Relaxed point defects in Bi2O2Se (I4/mmm)

Each is one defect in a periodic cell, named by the atoms that it adds and removes. Nearby atoms may have rearranged, and its site needn't be the most stable one. Unless it was free, the lattice is the bulk crystal's, which may come from another functional.

One O vacancy (Bi24O23Se12, charge +2), loosely relaxed in r2SCAN:
59
Lattice="7.7855 -7.7855 0 9.7318 1.9464 -6.1434 9.7318 1.9464 6.1434" pbc="T T T"
Se 13.655 -1.993 -6.028
Bi 15.316 -3.875 -4.491
Bi 11.686 0.032 -4.317
O 15.61 -5.78 -3.095
O 9.709 -3.906 -3.051
O 13.582 -3.898 -3.085
O 11.655 -1.954 -3.089
O 15.574 -1.975 -3.091
O 19.426 -2.001 -3.088
O 5.861 0.025 -3.062
O 13.628 -0.01 -3.057
O 11.689 1.961 -3.094
O 9.728 -0.02 -3.039
O 17.517 0.02 -3.039
Bi 5.867 -1.943 -1.855
Bi 9.722 -5.854 -1.822
Bi 13.684 -5.831 -1.825
Bi 9.717 -1.99 -1.804
Bi 13.655 -1.955 -1.834
Bi 21.358 -1.954 -1.828
Bi 13.62 1.939 -1.841
Bi 17.528 1.996 -1.807
Bi 17.508 -1.71 -1.652
Bi 9.761 1.714 -1.652
Se 15.632 -0.058 -0.124
Se 19.403 -0.091 -0.114
Se 7.841 0.091 -0.114
Se 11.621 0.062 -0.105
Se 15.533 -3.864 0.043
Se 7.776 -3.838 -0.02
Se 11.594 -3.947 0.095
Se 19.498 -3.909 0.053
Se 23.416 -3.853 0.086
Se 3.861 0.052 0.094
Bi 9.972 -5.849 1.662
Bi 13.676 -5.824 1.804
Bi 17.523 -5.815 1.814
Bi 5.836 -1.991 1.827
Bi 9.719 -2.012 1.824
Bi 13.633 -1.983 1.834
Bi 17.503 -1.955 1.829
Bi 21.34 -1.937 1.812
Bi 13.603 1.999 1.827
Bi 17.526 2.027 1.822
O 5.862 0.012 3.041
O 9.739 0.006 3.041
O 13.621 0.006 3.046
O 17.508 0.005 3.048
O 11.72 -5.833 3.065
O 15.587 -5.821 3.092
O 13.636 -3.878 3.067
O 17.513 -3.886 3.061
O 21.398 -3.897 3.063
O 11.656 -1.971 3.085
O 15.559 -1.937 3.087
O 11.682 1.942 3.084
Bi 15.592 -3.891 4.319
Bi 11.643 0.005 4.295
Se 9.754 1.912 6.098

One O vacancy (Bi24O23Se12, charge +1, atomic moments summing to 0.6 μB), loosely relaxed in r2SCAN:
59
Lattice="7.7855 -7.7855 0 9.7318 1.9464 -6.1434 9.7318 1.9464 6.1434" pbc="T T T"
Se 13.654 -1.971 -6.033
Bi 15.477 -3.884 -4.4
Bi 11.686 0.016 -4.328
O 15.587 -5.827 -3.086
O 9.724 -3.895 -3.058
O 13.623 -3.897 -3.073
O 11.666 -1.952 -3.09
O 15.545 -1.941 -3.083
O 5.846 0.009 -3.062
O 13.623 -0.001 -3.061
O 17.514 -0.005 -3.051
O 11.679 1.952 -3.081
O 9.729 -0.015 -3.048
Bi 9.731 -5.835 -1.812
Bi 13.674 -5.834 -1.822
Bi 5.855 -1.951 -1.849
Bi 9.723 -1.978 -1.805
Bi 13.64 -1.948 -1.821
Bi 21.375 -1.949 -1.825
Bi 13.623 1.941 -1.828
Bi 17.519 1.962 -1.816
Bi 17.504 -1.844 -1.744
Bi 9.761 1.782 -1.707
Se 19.431 -0.068 -0.093
Se 15.613 -0.041 -0.107
Se 7.817 0.087 -0.116
Se 11.641 0.076 -0.093
Se 15.537 -3.869 0.029
Se 19.505 -3.913 0.047
Se 7.78 -3.837 -0.027
Se 11.62 -3.911 0.07
Se 23.407 -3.87 0.061
Se 3.862 0.039 0.089
Bi 9.811 -5.857 1.746
Bi 13.632 -5.833 1.814
Bi 17.51 -5.815 1.82
Bi 5.817 -1.977 1.821
Bi 9.727 -1.99 1.815
Bi 13.639 -1.973 1.825
Bi 17.518 -1.955 1.806
Bi 21.385 -1.934 1.811
Bi 13.603 1.995 1.828
Bi 17.518 1.995 1.827
O 5.855 0.009 3.043
O 9.734 0.005 3.042
O 13.622 0.009 3.043
O 17.509 0.001 3.043
O 11.683 -5.835 3.068
O 15.573 -5.83 3.092
O 9.74 -3.896 3.052
O 13.626 -3.881 3.061
O 17.513 -3.884 3.061
O 21.408 -3.89 3.065
O 11.675 -1.948 3.082
O 15.561 -1.944 3.083
O 11.679 1.952 3.086
Bi 15.583 -3.905 4.332
Bi 11.65 0.01 4.301
Se 9.76 1.915 6.097

One Se vacancy (Bi24O24Se11, charge +2), loosely relaxed in r2SCAN:
59
Lattice="7.7855 -7.7855 0 9.7318 1.9464 -6.1434 9.7318 1.9464 6.1434" pbc="T T T"
Bi 15.517 -3.837 -4.301
Bi 11.732 -0.055 -4.296
O 15.586 -5.846 -3.113
O 9.754 -3.877 -3.08
O 17.516 -3.898 -3.077
O 11.703 -1.94 -3.079
O 15.558 -1.946 -3.084
O 9.731 -0.002 -3.076
O 17.499 -0.013 -3.071
O 11.67 1.948 -3.105
O 13.635 -3.884 -3.049
O 13.627 -0.009 -3.046
Bi 9.737 1.942 -1.851
Bi 17.457 1.871 -1.858
Bi 9.807 -5.764 -1.85
Bi 13.665 -5.846 -1.826
Bi 5.835 -1.955 -1.804
Bi 17.522 -1.989 -1.819
Bi 21.422 -1.951 -1.807
Bi 9.729 -1.918 -1.819
Bi 13.638 -1.949 -1.78
Bi 13.597 1.944 -1.82
Se 7.785 -3.995 -0.018
Se 11.646 -3.925 0.007
Se 15.566 -3.89 -0.007
Se 23.426 -3.89 -0.004
Se 19.519 -3.819 0.005
Se 7.732 -0.058 -0.03
Se 3.825 0.008 -0.015
Se 11.683 -0.001 0.007
Se 15.606 0.041 -0.005
Se 19.461 0.11 0.003
Bi 9.797 -5.759 1.833
Bi 13.657 -5.831 1.803
Bi 17.515 -5.834 1.833
Bi 17.517 -1.979 1.797
Bi 5.835 -1.941 1.79
Bi 9.73 -1.905 1.8
Bi 13.613 -1.942 1.759
Bi 21.414 -1.939 1.789
Bi 13.585 1.949 1.804
Bi 17.445 1.865 1.827
O 13.624 -3.882 3.026
O 21.421 -3.872 3.041
O 5.833 -0.009 3.044
O 13.617 -0.006 3.028
O 11.684 -5.829 3.079
O 15.582 -5.84 3.084
O 9.748 -3.878 3.052
O 17.521 -3.889 3.055
O 15.551 -1.95 3.059
O 11.692 -1.944 3.063
O 9.735 0.007 3.058
O 17.497 -0.015 3.059
O 15.561 1.929 3.081
O 11.665 1.955 3.093
Bi 15.515 -3.833 4.28
Bi 11.737 -0.058 4.292
Se 13.627 -1.946 6.134

One Bi vacancy (Bi23O24Se12, charge -3), loosely relaxed in r2SCAN:
59
Lattice="7.7855 -7.7855 0 9.7318 1.9464 -6.1434 9.7318 1.9464 6.1434" pbc="T T T"
Bi 15.637 -3.942 -4.275
Bi 11.604 0.063 -4.277
O 15.451 -5.826 -3.164
O 17.53 -3.789 -3.159
O 11.825 1.954 -3.194
O 11.705 -5.818 -3.078
O 7.773 -1.934 -3.067
O 9.729 -0.083 -3.129
O 15.542 1.928 -3.085
O 9.741 -3.859 -3.037
O 13.617 -3.87 -3.033
O 21.419 -3.88 -3.036
O 15.551 -1.967 -3.043
O 11.684 -1.934 -3.048
O 5.838 -0.005 -3.036
O 13.617 -0.033 -3.028
O 17.504 -0.044 -3.042
Bi 13.56 1.947 -1.85
Bi 9.737 -5.836 -1.842
Bi 13.704 -5.844 -1.842
Bi 5.824 -1.954 -1.784
Bi 13.622 -1.951 -1.812
Bi 17.544 -2.047 -1.845
Bi 21.441 -1.942 -1.785
Bi 9.709 -1.846 -1.833
Bi 17.526 1.942 -1.839
Se 7.773 -3.872 -0.05
Se 23.344 -3.891 -0.08
Se 3.918 -0.014 -0.078
Se 19.456 -0.016 -0.052
Se 11.688 -3.879 0.05
Se 15.571 -3.884 0.131
Se 19.5 -3.858 0.114
Se 7.746 -0.049 0.112
Se 11.678 -0.024 0.13
Se 15.562 -0.026 0.058
Bi 17.516 -5.836 1.673
Bi 13.63 -5.806 1.806
Bi 5.858 -1.945 1.821
Bi 9.761 -1.948 1.81
Bi 13.624 -1.935 1.757
Bi 17.484 -1.932 1.81
Bi 21.377 -1.941 1.832
Bi 13.623 1.933 1.801
Bi 9.685 -5.884 1.86
Bi 17.575 2.018 1.873
O 17.529 -3.895 3.033
O 9.723 0.002 3.031
O 15.575 -5.854 3.068
O 9.756 -3.898 3.082
O 13.63 -3.896 3.057
O 11.68 -1.954 3.1
O 15.575 -1.944 3.095
O 13.62 0.009 3.053
O 11.676 1.958 3.072
Bi 15.568 -3.886 4.321
Bi 11.695 -0.014 4.324
Se 13.623 -1.947 6.026
Se 9.73 1.946 6.139

One interstitial O atom (Bi24O25Se12, charge -2), loosely relaxed in r2SCAN:
61
Lattice="7.7855 -7.7855 0 9.7318 1.9464 -6.1434 9.7318 1.9464 6.1434" pbc="T T T"
Se 9.668 1.853 -6.045
Bi 15.585 -3.905 -4.358
Bi 11.663 0.023 -4.373
O 15.586 -1.977 -3.21
O 13.592 -0.003 -3.185
O 13.626 -3.936 -3.106
O 17.514 -3.921 -3.084
O 11.653 -1.945 -3.126
O 11.656 1.939 -3.122
O 11.662 -5.828 -3.039
O 15.596 -5.836 -3.042
O 9.752 -3.884 -2.987
O 9.763 0.013 -3.014
O 7.958 -1.92 -2.88
O 5.829 0.139 -2.935
Bi 5.84 -1.917 -1.956
Bi 13.69 -1.885 -1.87
Bi 17.495 -1.902 -1.854
Bi 17.454 1.891 -1.879
Bi 9.713 -5.785 -1.793
Bi 13.622 -5.757 -1.772
Bi 17.559 -5.829 -1.836
Bi 21.415 -1.942 -1.848
Bi 13.651 1.93 -1.839
Bi 9.843 -1.945 -1.745
Se 15.581 0.007 -0.726
Se 23.332 -4.104 0.015
Se 11.69 -3.929 0.008
Se 15.608 -3.705 0.017
Se 11.889 -0.001 -0.007
Se 7.836 0.053 0.03
Se 7.813 -3.957 0.061
Se 19.514 -3.976 0.064
Se 19.271 -0.063 0.056
Se 23.276 -0.092 0.053
Se 3.865 -0.016 0.065
Bi 5.834 -1.912 1.7
Bi 9.728 -5.823 1.774
Bi 13.584 -5.774 1.785
Bi 17.522 -5.768 1.823
Bi 9.784 -1.94 1.787
Bi 21.369 -1.928 1.815
Bi 13.791 -1.784 1.928
Bi 17.349 -1.787 1.926
Bi 17.499 1.942 1.904
Bi 13.621 1.971 1.897
O 15.579 -0.199 1.982
O 5.847 0.043 2.923
O 11.683 -5.825 3.049
O 15.566 -5.81 3.026
O 9.767 -3.888 3.007
O 7.848 -1.948 2.954
O 9.769 0.019 2.996
O 13.602 -3.927 3.124
O 17.511 -3.92 3.139
O 11.644 -1.946 3.15
O 11.662 1.961 3.128
O 13.453 0.024 3.251
O 15.552 -2.155 3.364
Bi 15.562 -4.042 4.422
Bi 11.575 0.011 4.373

One interstitial Bi atom (Bi25O24Se12, charge +5), loosely relaxed in r2SCAN:
61
Lattice="7.7855 -7.7855 0 9.7318 1.9464 -6.1434 9.7318 1.9464 6.1434" pbc="T T T"
Bi 15.575 -3.834 -4.323
Bi 11.726 0.021 -4.327
Bi 15.567 0.005 -3.861
O 15.637 -5.778 -3.118
O 13.61 -3.895 -3.069
O 19.436 -1.967 -3.062
O 11.682 -1.941 -3.098
O 9.784 0.073 -3.106
O 11.712 1.975 -3.069
O 17.549 -3.875 -3.043
O 21.38 -3.906 -3.035
O 15.572 -1.982 -2.906
O 13.601 -0.01 -2.869
O 17.534 0.002 -2.861
O 15.565 1.987 -2.898
Bi 13.672 -5.873 -1.898
Bi 9.701 -1.894 -1.908
Bi 9.727 -5.855 -1.822
Bi 17.55 -5.806 -1.805
Bi 13.525 -2.049 -1.756
Bi 17.586 -2.017 -1.76
Bi 21.395 -1.979 -1.798
Bi 13.57 2.018 -1.759
Bi 17.635 2.039 -1.742
Bi 5.86 -1.937 -0.746
Se 3.936 -0.043 -0.052
Se 15.565 0 -0.094
Se 19.649 0.108 -0.053
Se 7.835 -7.72 0.024
Se 15.5 -4.077 -0.034
Se 11.631 -3.957 0.014
Se 7.751 -3.851 -0.029
Se 19.462 -3.89 -0.024
Se 23.422 -3.708 -0.043
Se 11.498 -0.115 -0.024
Se 7.746 -0.043 -0.046
Bi 13.317 -2.239 1.6
Bi 17.793 2.235 1.628
Bi 17.747 -2.201 1.693
Bi 13.385 2.202 1.685
Bi 13.62 -5.89 1.827
Bi 9.666 -1.954 1.82
Bi 21.425 -1.915 1.82
Bi 9.704 1.912 1.821
Bi 9.733 -5.83 1.865
Bi 15.563 -0.01 2.522
O 13.417 -0.012 2.691
O 17.716 0.033 2.73
O 15.612 -2.143 2.778
O 15.557 2.13 2.79
O 13.569 -3.944 3.024
O 17.575 -3.94 3.034
O 21.353 -3.849 3.038
O 11.628 -2.021 3.033
O 15.581 -5.842 3.076
O 19.484 -1.989 3.072
O 9.726 -0.002 3.052
O 11.652 1.985 3.064
Bi 11.721 -0.076 4.242
Bi 15.519 -3.87 4.251
Se 13.679 -1.89 6.06

One interstitial Bi atom (Bi25O24Se12, charge +3), loosely relaxed in r2SCAN:
61
Lattice="7.7855 -7.7855 0 9.7318 1.9464 -6.1434 9.7318 1.9464 6.1434" pbc="T T T"
Se 17.54 -5.817 -6.095
Bi 15.613 -3.839 -4.354
Bi 11.732 0.013 -4.329
Bi 15.578 -0.01 -4.023
O 5.869 0.136 -3.152
O 15.657 -5.767 -3.085
O 13.619 -3.913 -3.093
O 17.561 -3.888 -3.057
O 11.656 -1.954 -3.107
O 19.455 -1.976 -3.078
O 9.789 0.079 -3.059
O 11.705 1.973 -3.077
O 11.621 -5.807 -3.039
O 9.765 -3.963 -3.011
O 21.393 -3.9 -3.045
O 15.582 -2.01 -3.032
O 13.581 -0.017 -3.005
O 17.559 -0.007 -2.995
O 15.571 2 -3.04
Bi 13.695 -5.867 -1.875
Bi 9.68 -1.9 -1.905
Bi 9.716 -5.856 -1.752
Bi 17.571 -5.782 -1.78
Bi 13.583 -2.013 -1.787
Bi 17.538 -1.967 -1.759
Bi 21.362 -1.981 -1.776
Bi 13.625 1.969 -1.772
Bi 17.563 2.002 -1.774
Bi 5.782 -1.889 -0.989
Se 15.599 -0.025 -0.574
Se 19.517 0.007 -0.062
Se 7.753 -3.856 0.006
Se 15.595 -3.94 -0.049
Se 23.359 -3.864 -0.017
Se 3.915 -0.023 0.004
Se 7.748 -0.036 -0.006
Se 11.653 -0.024 0.005
Se 11.671 -3.879 0.063
Se 19.502 -3.921 0.056
Bi 13.268 -2.19 1.664
Bi 17.802 2.241 1.692
Bi 13.606 -5.865 1.818
Bi 17.753 -2.204 1.772
Bi 9.645 -1.974 1.787
Bi 21.44 -1.935 1.841
Bi 9.673 1.909 1.835
Bi 13.346 2.171 1.783
Bi 9.734 -5.834 1.877
Bi 15.564 -0.004 2.189
O 17.721 -0.002 2.798
O 15.678 -2.082 2.937
O 9.721 0.002 3.028
O 13.458 0.003 2.963
O 15.564 -5.81 3.063
O 17.575 -3.955 3.101
O 13.556 -3.913 3.052
O 11.596 -2.014 3.074
O 11.618 1.994 3.127
Bi 15.513 -3.833 4.264
Bi 11.674 -0.072 4.288
Se 13.647 -1.911 6.104

One interstitial Bi atom (Bi25O24Se12, charge +4, atomic moments summing to 0.7 μB), loosely relaxed in r2SCAN:
61
Lattice="7.7855 -7.7855 0 9.7318 1.9464 -6.1434 9.7318 1.9464 6.1434" pbc="T T T"
Bi 15.586 -3.842 -4.326
Bi 11.726 0.023 -4.33
Bi 15.565 -0.001 -3.857
O 15.643 -5.78 -3.113
O 13.606 -3.901 -3.075
O 19.437 -1.961 -3.069
O 11.679 -1.948 -3.104
O 9.786 0.075 -3.099
O 11.713 1.971 -3.075
O 17.549 -3.878 -3.044
O 21.381 -3.905 -3.036
O 15.573 -1.992 -2.916
O 13.593 -0.014 -2.879
O 17.54 0.003 -2.873
O 15.566 1.995 -2.917
Bi 13.666 -5.871 -1.91
Bi 9.704 -1.905 -1.919
Bi 9.724 -5.855 -1.814
Bi 17.548 -5.812 -1.801
Bi 21.394 -1.972 -1.795
Bi 13.526 -2.049 -1.745
Bi 17.583 -2.017 -1.749
Bi 13.57 2.014 -1.75
Bi 17.627 2.036 -1.742
Bi 5.859 -1.934 -0.708
Se 15.53 -4.041 -0.053
Se 11.538 -0.084 -0.053
Se 15.569 0.005 -0.103
Se 19.618 0.085 -0.066
Se 7.832 -7.728 0.027
Se 7.78 -3.891 -0.013
Se 11.635 -3.937 0.021
Se 19.468 -3.884 -0.032
Se 23.391 -3.738 -0.045
Se 3.893 -0.004 -0.028
Se 7.782 -0.006 -0.02
Bi 13.336 -2.214 1.62
Bi 17.786 2.217 1.634
Bi 17.735 -2.196 1.694
Bi 13.393 2.188 1.689
Bi 13.611 -5.886 1.822
Bi 9.672 -1.961 1.814
Bi 21.427 -1.921 1.814
Bi 9.702 1.912 1.816
Bi 9.734 -5.832 1.866
Bi 15.568 -0.007 2.566
O 13.377 -0.006 2.698
O 17.772 0.028 2.697
O 15.606 -2.187 2.767
O 15.559 2.183 2.753
O 13.562 -3.944 3.026
O 17.576 -3.945 3.043
O 21.348 -3.851 3.047
O 11.625 -2.021 3.038
O 9.728 0.001 3.044
O 15.581 -5.84 3.068
O 19.482 -1.997 3.08
O 11.647 1.986 3.074
Bi 15.522 -3.87 4.243
Bi 11.716 -0.063 4.237
Se 13.643 -1.925 6.076

One interstitial Bi atom (Bi25O24Se12, charge +2, atomic moments summing to 0.8 μB), loosely relaxed in r2SCAN:
61
Lattice="7.7855 -7.7855 0 9.7318 1.9464 -6.1434 9.7318 1.9464 6.1434" pbc="T T T"
Se 17.538 -5.83 -6.111
Bi 15.609 -3.848 -4.335
Bi 11.73 0.035 -4.325
Bi 15.565 0 -3.859
O 15.662 -5.778 -3.107
O 13.611 -3.916 -3.087
O 17.56 -3.886 -3.058
O 21.383 -3.899 -3.051
O 11.666 -1.959 -3.11
O 19.444 -1.965 -3.088
O 9.799 0.077 -3.084
O 11.71 1.973 -3.082
O 9.755 -3.956 -3.048
O 15.578 -2.034 -2.965
O 15.563 2.035 -2.968
O 13.547 -0.015 -2.929
O 17.586 0.001 -2.932
Bi 13.672 -5.87 -1.905
Bi 9.711 -1.912 -1.915
Bi 9.72 -5.855 -1.79
Bi 17.551 -5.802 -1.784
Bi 21.386 -1.964 -1.782
Bi 13.558 -2.027 -1.738
Bi 17.56 -1.988 -1.737
Bi 13.599 1.993 -1.736
Bi 17.588 2.018 -1.741
Bi 5.846 -1.95 -0.676
Se 15.59 -0.002 -0.317
Se 15.582 -3.967 -0.09
Se 23.352 -3.819 -0.074
Se 11.623 -0.036 -0.073
Se 19.529 0.019 -0.088
Se 7.807 -3.935 -0.009
Se 11.674 -3.891 0.033
Se 19.48 -3.899 0.006
Se 3.872 0.027 -0.013
Se 7.8 0.021 -0.021
Bi 13.329 -2.166 1.661
Bi 17.722 -2.189 1.722
Bi 13.376 2.172 1.715
Bi 17.788 2.207 1.657
Bi 13.59 -5.868 1.81
Bi 9.668 -1.969 1.808
Bi 21.437 -1.921 1.82
Bi 9.675 1.904 1.818
Bi 9.74 -5.835 1.861
Bi 15.576 0.01 2.571
O 17.816 0.011 2.732
O 15.613 -2.207 2.812
O 13.349 -0.006 2.795
O 15.58 2.238 2.769
O 13.552 -3.932 3.032
O 9.731 0.007 3.038
O 15.574 -5.823 3.056
O 17.578 -3.952 3.058
O 21.338 -3.859 3.064
O 11.608 -2.015 3.051
O 11.631 1.991 3.085
Bi 15.515 -3.865 4.251
Bi 11.698 -0.049 4.264
Se 13.594 -1.973 6.063

O in place of one Bi atom (Bi23O25Se12, charge -1), loosely relaxed in r2SCAN:
60
Lattice="7.7855 -7.7855 0 9.7318 1.9464 -6.1434 9.7318 1.9464 6.1434" pbc="T T T"
Bi 15.663 -3.981 -4.31
Bi 11.618 0.081 -4.325
O 11.848 1.954 -3.262
O 15.45 -5.838 -3.162
O 17.54 -3.813 -3.206
O 9.736 -0.121 -3.19
O 13.622 -3.872 -3.054
O 11.698 -1.952 -3.093
O 15.544 -1.993 -3.112
O 17.464 -0.072 -3.06
O 13.624 -0.043 -3.101
O 5.841 0 -3.042
Bi 13.619 1.95 -1.952
Bi 9.724 -5.848 -1.882
Bi 17.506 -2.058 -1.89
Bi 13.665 -1.952 -1.874
Bi 9.692 -1.887 -1.888
Bi 21.445 -1.867 -1.852
Bi 13.709 -5.853 -1.842
Bi 5.798 -1.922 -1.786
Bi 17.451 1.918 -1.803
O 10.761 1.952 -0.39
Se 19.409 -4.143 -0.128
Se 7.734 -3.859 -0.061
Se 23.271 -3.919 -0.097
Se 19.42 -0.26 -0.058
Se 3.909 0.015 -0.112
Se 11.622 0.27 -0.118
Se 11.648 -3.7 0.024
Se 15.525 -0.013 0.049
Se 19.415 3.835 -0.02
Se 15.511 -3.858 0.145
Se 7.726 -0.022 0.093
Bi 5.86 -1.963 1.748
Bi 9.693 -5.892 1.805
Bi 13.594 -5.826 1.777
Bi 17.317 -5.835 1.829
Bi 9.672 -1.994 1.822
Bi 13.686 -2.007 1.756
Bi 17.441 -1.886 1.822
Bi 13.695 1.951 1.822
Bi 17.587 2.041 1.849
Bi 21.455 -1.882 1.855
O 11.69 -5.802 3.044
O 9.726 -3.896 3.034
O 13.632 -3.858 3.026
O 21.422 -3.875 3.046
O 11.649 -1.92 3.049
O 5.826 -0.032 2.994
O 13.601 0.031 3.037
O 11.639 1.963 3.027
O 15.461 -5.851 3.146
O 17.472 -3.878 3.076
O 15.534 -1.928 3.107
O 19.46 -1.934 3.057
O 9.659 -0.013 3.067
O 17.469 0.005 3.061
Bi 11.68 0.029 4.269
Bi 15.53 -3.845 4.392
Se 13.564 -1.991 6.015

O in place of one Bi atom (Bi23O25Se12, charge -3), loosely relaxed in r2SCAN:
60
Lattice="7.7855 -7.7855 0 9.7318 1.9464 -6.1434 9.7318 1.9464 6.1434" pbc="T T T"
Bi 15.615 -3.944 -4.336
Bi 11.579 0.06 -4.313
O 15.433 -5.821 -3.204
O 17.486 -3.798 -3.178
O 9.687 -0.085 -3.189
O 11.777 1.96 -3.199
O 11.659 -5.753 -3.09
O 13.607 -3.881 -3.118
O 11.653 -1.929 -3.121
O 15.541 -1.949 -3.144
O 5.804 0.038 -3.068
O 13.583 -0.001 -3.06
O 19.427 -1.979 -3.043
O 17.436 -0.004 -3.046
Bi 9.716 -5.815 -1.859
Bi 13.675 -5.826 -1.889
Bi 17.497 -2.053 -1.855
Bi 13.637 -1.956 -1.892
Bi 9.631 -1.875 -1.908
Bi 13.554 1.99 -1.886
Bi 17.534 1.968 -1.881
Bi 5.77 -1.912 -1.849
Bi 21.395 -1.928 -1.802
Se 23.303 -3.864 -0.124
Se 7.696 -3.825 -0.071
Se 3.879 0.046 -0.112
Se 19.408 0.074 -0.129
Se 11.638 -3.767 0.002
Se 11.634 -0.605 0.023
Se 15.396 0 0.014
Se 15.529 -3.845 0.08
Se 19.43 -3.671 0.073
Se 7.753 -0.027 0.076
O 11.717 1.174 0.336
Bi 17.559 -5.755 1.617
Bi 13.566 1.997 1.743
Bi 9.645 -5.894 1.84
Bi 13.625 -5.829 1.794
Bi 9.666 -1.997 1.797
Bi 13.647 -2.002 1.767
Bi 5.833 -1.933 1.779
Bi 17.453 -1.924 1.772
Bi 21.359 -1.916 1.785
Bi 17.526 2.034 1.816
O 9.736 0.028 2.944
O 15.551 -5.837 3.034
O 17.495 -3.851 3.012
O 19.421 -1.899 3.025
O 5.77 0.016 3.032
O 13.547 0.044 2.955
O 17.418 0.05 3.006
O 11.652 -5.806 3.071
O 13.615 -3.921 3.063
O 11.638 -1.97 3.083
O 15.552 -1.931 3.105
O 11.644 2.022 3.055
Bi 15.549 -3.895 4.312
Bi 11.658 -0.025 4.271
Se 13.588 -1.885 5.995
Se 17.479 -5.809 6.113

O in place of one Bi atom (Bi23O25Se12, charge -2, atomic moments summing to 0.7 μB), loosely relaxed in r2SCAN:
60
Lattice="7.7855 -7.7855 0 9.7318 1.9464 -6.1434 9.7318 1.9464 6.1434" pbc="T T T"
Bi 15.614 -3.949 -4.332
Bi 11.585 0.069 -4.298
O 15.435 -5.823 -3.199
O 17.48 -3.793 -3.182
O 15.526 -1.951 -3.157
O 9.694 -0.099 -3.185
O 11.774 1.962 -3.196
O 11.662 -5.758 -3.083
O 13.614 -3.883 -3.108
O 19.42 -1.964 -3.057
O 11.666 -1.94 -3.112
O 5.803 0.029 -3.065
O 17.433 -0.006 -3.058
O 13.577 0.003 -3.04
Bi 9.716 -5.821 -1.864
Bi 13.694 -5.832 -1.879
Bi 13.638 -1.957 -1.883
Bi 17.482 -2.044 -1.878
Bi 9.631 -1.89 -1.911
Bi 13.54 1.992 -1.878
Bi 17.512 1.959 -1.874
Bi 5.783 -1.913 -1.818
Bi 21.402 -1.929 -1.82
Se 23.297 -3.867 -0.132
Se 7.716 -3.821 -0.098
Se 19.379 0.007 -0.11
Se 3.866 0.057 -0.115
Se 11.616 -3.76 0.002
Se 19.426 -3.646 0.031
Se 11.64 -0.552 -0.005
Se 15.407 0.033 0.019
Se 15.518 -3.867 0.092
Se 7.71 -0.018 0.065
O 11.875 1.219 0.229
Bi 17.499 -5.765 1.693
Bi 9.637 -5.9 1.848
Bi 13.608 -5.837 1.785
Bi 9.665 -2.001 1.806
Bi 13.652 -2.003 1.774
Bi 5.821 -1.92 1.78
Bi 17.448 -1.908 1.775
Bi 21.385 -1.907 1.802
Bi 13.602 1.986 1.772
Bi 17.545 2.039 1.828
O 15.564 -5.839 3.027
O 13.622 -3.915 3.049
O 17.487 -3.87 3
O 19.413 -1.902 3.026
O 5.776 0.022 3.029
O 9.72 0.02 2.971
O 13.551 0.04 2.956
O 17.425 0.04 3.021
O 11.638 2.007 3.05
O 11.644 -5.792 3.051
O 11.644 -1.963 3.069
O 15.538 -1.937 3.108
Bi 15.535 -3.89 4.33
Bi 11.668 -0.011 4.268
Se 13.583 -1.902 6.004
Se 17.473 -5.83 6.103

Se in place of one Bi atom (Bi23O24Se13, charge +1), loosely relaxed in r2SCAN:
60
Lattice="7.7855 -7.7855 0 9.7318 1.9464 -6.1434 9.7318 1.9464 6.1434" pbc="T T T"
Se 13.651 -2.021 -6.083
Bi 15.369 -3.67 -4.545
Bi 11.627 0.071 -4.275
O 11.799 1.955 -3.172
O 13.591 -3.916 -3.091
O 11.686 -1.952 -3.071
O 19.451 -1.981 -3.068
O 15.575 -1.933 -3.124
O 9.748 -0.076 -3.119
O 15.536 1.959 -3.054
O 9.709 -3.877 -3.023
O 5.875 0.02 -3.046
O 13.616 -0.021 -3.027
O 17.52 0.041 -3.044
O 15.684 -5.82 -2.932
O 17.498 -4.007 -2.898
Se 17.017 -5.343 -1.913
Bi 13.626 -1.94 -1.868
Bi 9.65 -5.841 -1.814
Bi 21.432 -1.95 -1.831
Bi 5.864 -1.932 -1.829
Bi 9.763 -1.83 -1.802
Bi 13.527 1.936 -1.814
Bi 17.524 2.042 -1.794
Bi 13.438 -5.837 -1.749
Bi 17.554 -1.759 -1.741
Se 15.731 -4.09 -0.28
Se 3.936 0.001 -0.051
Se 11.734 -4.002 -0.013
Se 23.397 -3.929 0.028
Se 15.632 -0.108 -0.016
Se 19.421 -0.067 -0.048
Se 7.768 -3.981 0.064
Se 19.511 -3.968 0.078
Se 7.815 -0.13 0.061
Se 11.737 -0.12 0.103
Bi 9.811 1.893 1.714
Bi 9.802 -5.859 1.817
Bi 13.611 -5.881 1.843
Bi 5.851 -1.875 1.821
Bi 9.703 -1.925 1.808
Bi 17.559 -1.911 1.845
Bi 21.342 -1.94 1.819
Bi 13.546 -1.841 1.813
Bi 17.574 1.926 1.844
Bi 13.64 1.991 1.798
O 15.597 -5.858 3.03
O 13.645 -3.922 3.037
O 17.519 -3.927 2.996
O 11.702 -5.833 3.085
O 21.366 -3.904 3.069
O 11.7 -1.966 3.099
O 15.607 -1.959 3.08
O 9.76 -0.016 3.051
O 13.65 -0.003 3.057
O 17.521 0.005 3.06
O 11.689 1.923 3.07
Bi 15.585 -3.9 4.242
Bi 11.635 0.061 4.337
Se 9.791 1.839 6.056
